Relaxed structures from a DFT study of the aqueous cleavage of the Al-N bond of Al(OH)2(H2O)-NHAl(OH)2(H2O) (a cluster model of AlN) by Cl⁻; 3 further explicit waters

They can include metastable forms and fragments. Learned potentials proposed many of the starting structures.

The reactants' complex (2 Al, 1 Cl, 15 H, 1 N and 9 O atoms, charge -1, singlet), relaxed in B3LYP-D4 in a continuum of water:
28
pbc="F F F"
O 0.168 -1.489 1.771
Al -1.254 -0.397 1.368
O -2.703 -1.281 1.755
O -1.035 1.1 2.207
N -1.232 -0.196 -0.525
Al 0.416 0.143 -1.443
O 1.062 -1.46 -1.785
O -0.095 1.064 -2.856
O 1.54 1.034 -0.423
Cl 0.3 3.663 0.834
O 2.442 -0.282 1.666
O -1.522 3.175 -1.743
O 0.565 -3.347 0.01
H 1.08 -1.033 1.82
H -2.887 -1.492 2.68
H 1.22 1.895 -0.075
H -0.608 1.867 1.774
H -1.66 -1.031 -0.944
H 1.943 -1.534 -2.176
H 0.593 1.412 -3.44
H -1.876 0.568 -0.762
H -0.24 -3.819 -0.25
H 2.59 0.347 2.389
H 2.166 0.275 0.872
H -1.029 2.452 -2.2
H -0.985 3.353 -0.94
H 0.29 -2.287 1.151
H 0.751 -2.699 -0.732

The products' complex (2 Al, 1 Cl, 15 H, 1 N and 9 O atoms, charge -1, singlet), relaxed in B3LYP-D4 in a continuum of water:
28
pbc="F F F"
O 2.747 2.075 -1.292
Al 1.408 1.143 -0.65
O 0.182 0.948 -1.884
O 1.946 -0.304 0.175
N 0.484 2.23 0.68
Al -1.215 -0.978 2.044
O -1.743 0.67 1.704
O 0.504 -1.1 2.387
O -1.456 -2.003 0.639
Cl -2.375 -1.706 3.769
O 0.731 -2.527 -0.904
O 0.102 -1.487 -3.327
O -2.396 1.131 -0.957
H 3.551 2.125 -0.757
H 0.199 0.15 -2.452
H 1.48 -0.551 1.009
H -0.319 1.719 1.101
H 1.096 2.513 1.451
H -2.255 1.148 2.371
H 0.826 -0.704 3.207
H 0.105 3.094 0.279
H -2.247 -1.845 0.105
H 1.286 -1.769 -0.596
H -0.096 -2.41 -0.371
H 0.34 -1.954 -2.481
H 0.851 -1.642 -3.921
H -1.483 1.07 -1.332
H -2.256 0.965 0.002

An intermediate (2 Al, 1 Cl, 15 H, 1 N and 9 O atoms, charge -1, singlet), relaxed in B3LYP-D4 in a continuum of water:
28
pbc="F F F"
O -0.998 2.649 -0.026
Al -1.059 0.912 0.304
O -2.248 0.432 1.506
O -1.248 -0.045 -1.159
N 0.643 0.589 1.131
Al 1.541 -1.076 0.89
O 2.263 -0.958 -0.703
O 0.479 -2.433 1.167
O 1.183 3.087 -1.569
Cl 3.087 -1.186 2.445
O -1.493 -2.674 -0.799
O 1.079 0.51 -2.668
O -1.307 -1.599 3.126
H -1.779 3.056 -0.427
H -3.155 0.268 1.215
H -1.417 -1.694 -0.988
H -0.536 0.109 -1.818
H 1.283 1.336 0.834
H 2.797 -1.697 -1.024
H 1 3.805 -2.192
H 0.362 3.005 -1.014
H -0.644 -1.972 2.498
H -1.178 -3.111 -1.603
H -0.191 -2.606 0.469
H 1.159 1.438 -2.35
H 1.56 -0.026 -1.988
H 0.522 0.744 2.139
H -1.704 -0.863 2.603

A reactant or product on its own (1 Cl, 6 H and 3 O atoms, charge -1, singlet), relaxed in B3LYP-D4 in a continuum of water:
10
pbc="F F F"
O 0.731 -0.651 1.444
O -1.003 0.285 -1.921
O 0.245 1.734 0.164
Cl -0.612 -2.576 -0.592
H 0.257 -0.733 2.286
H 0.294 -1.307 0.842
H -0.905 -0.623 -1.554
H -0.572 0.855 -1.247
H 0.463 0.915 0.676
H 1.103 2.101 -0.097

A reactant or product on its own (1 Al, 1 Cl, 4 H and 3 O atoms, singlet), relaxed in B3LYP-D4 in a continuum of water:
9
pbc="F F F"
O 0.279 -1.185 -0.849
Al -0.046 0.293 0.263
O 1.576 0.868 0.414
O -1.144 1.296 -0.618
Cl -0.895 -0.495 2.1
H 0.993 -1.816 -0.642
H 1.785 1.535 1.082
H -2.097 1.189 -0.495
H -0.45 -1.686 -1.256
